Relaxed point defects in CuMg30AlO32 (P4/mmm)

Each is one defect in a periodic cell, named by the atoms that it adds and removes. Nearby atoms may have rearranged, and its site needn't be the most stable one. Unless it was free, the lattice is the bulk crystal's, which may come from another functional.

One O vacancy (Al2Cu2Mg60O63), relaxed in r2SCAN:
127
Lattice="-8.3954 -8.3954 0 8.3954 -8.3954 0 0 8.3954 8.4302" pbc="T T T"
O -0.008 -14.618 0
Mg 2.082 -14.624 0
O -2.116 -12.589 0
Mg -0.016 -12.589 0
O 2.101 -12.576 0
Mg 4.201 -12.576 0
O -0.011 -10.565 0
O -4.227 -10.493 0
Mg -2.094 -10.476 0
Mg 2.077 -10.472 0
O 4.191 -10.502 0
Mg 6.327 -10.446 0
Cu -7.582 -8.395 0
Mg -4.225 -8.395 0
O -2.206 -8.395 0
Cu -0.009 -8.395 0
O 2.175 -8.395 0
Mg 4.2 -8.395 0
O 6.207 -8.395 0
O -4.227 -6.298 0
Mg -2.094 -6.315 0
Mg 2.077 -6.319 0
O 4.191 -6.289 0
Mg 6.327 -6.345 0
O -0.011 -6.225 0
O -2.116 -4.202 0
Mg -0.016 -4.202 0
O 2.101 -4.215 0
Mg 4.201 -4.214 0
O -0.008 -2.173 0
Mg 2.082 -2.167 0
Mg 6.324 -8.395 2.047
Mg 0.001 -14.717 2.069
Mg -2.1 -12.598 2.096
O -0.006 -12.589 2.139
Mg 2.089 -12.583 2.108
O -2.107 -10.487 2.109
Mg -0.01 -10.476 2.081
O 2.086 -10.487 2.111
Mg 4.198 -10.487 2.094
O -4.223 -8.395 2.133
Mg -2.094 -8.395 2.077
Mg 2.078 -8.395 2.078
O 4.191 -8.395 2.14
O -6.299 -6.28 2.134
Mg -4.208 -6.293 2.105
O -2.107 -6.304 2.109
Mg -0.01 -6.314 2.081
O 2.086 -6.304 2.111
Mg 4.198 -6.304 2.094
O 6.3 -6.301 2.112
O -4.202 -4.194 2.118
Mg -2.1 -4.193 2.096
O -0.006 -4.202 2.139
Mg 2.089 -4.208 2.108
O 4.194 -4.201 2.118
O -2.096 -2.094 2.112
Mg 0.001 -2.074 2.069
O 2.097 -2.116 2.134
Mg 4.187 -2.102 2.105
Mg 2.087 0 2.169
O -0.011 -8.395 2.363
O -0.013 0 2.358
Mg 2.093 -10.502 4.205
O -0.008 -10.399 4.214
O -2.017 -8.395 4.213
Al -0.021 -8.395 4.215
O 2.001 -8.395 4.203
Mg 4.207 -8.395 4.2
O -0.008 -6.391 4.214
O -4.201 -6.31 4.218
Mg -2.104 -6.296 4.22
Mg 2.093 -6.289 4.205
O 4.194 -6.31 4.212
Mg 6.291 -6.296 4.21
O -6.315 -4.198 4.215
Mg -4.2 -4.198 4.215
O -2.092 -4.198 4.215
Mg -0.009 -4.198 4.215
O 2.08 -4.198 4.215
Mg 4.196 -4.198 4.215
O 6.304 -4.198 4.215
Mg 8.386 -4.198 4.215
O -4.201 -2.085 4.212
Mg -2.104 -2.1 4.21
Mg 2.093 -2.107 4.225
O 4.194 -2.085 4.218
Mg 6.291 -2.1 4.22
O -0.008 -2.004 4.216
O -2.017 0 4.217
Al -0.021 0 4.215
O 2.001 0 4.227
Mg 4.207 0 4.23
O -0.008 2.004 4.216
Mg 2.093 2.107 4.225
O -0.013 -8.395 6.072
O -0.011 0 6.067
Mg 2.087 -8.395 6.262
O -2.096 -6.301 6.318
O 2.097 -6.28 6.296
Mg 4.187 -6.293 6.325
O -4.202 -4.201 6.312
Mg -2.1 -4.202 6.334
O -0.006 -4.194 6.291
Mg 2.089 -4.187 6.323
O 4.194 -4.194 6.312
O -6.299 -2.116 6.296
Mg -4.208 -2.102 6.325
O -2.107 -2.091 6.321
Mg -0.01 -2.081 6.35
O 2.086 -2.092 6.319
Mg 4.198 -2.091 6.337
O 6.3 -2.094 6.318
O -4.223 0 6.297
O 4.191 0 6.29
O -2.107 2.091 6.321
Mg -0.01 2.081 6.35
O 2.086 2.092 6.319
Mg 4.198 2.091 6.337
Mg -2.1 4.202 6.334
O -0.006 4.194 6.291
Mg 2.089 4.187 6.323
Mg 0.001 -6.322 6.361
Mg -2.094 0 6.353
Mg 2.078 0 6.352
Mg 6.324 0 6.383
Mg 0.001 6.322 6.361
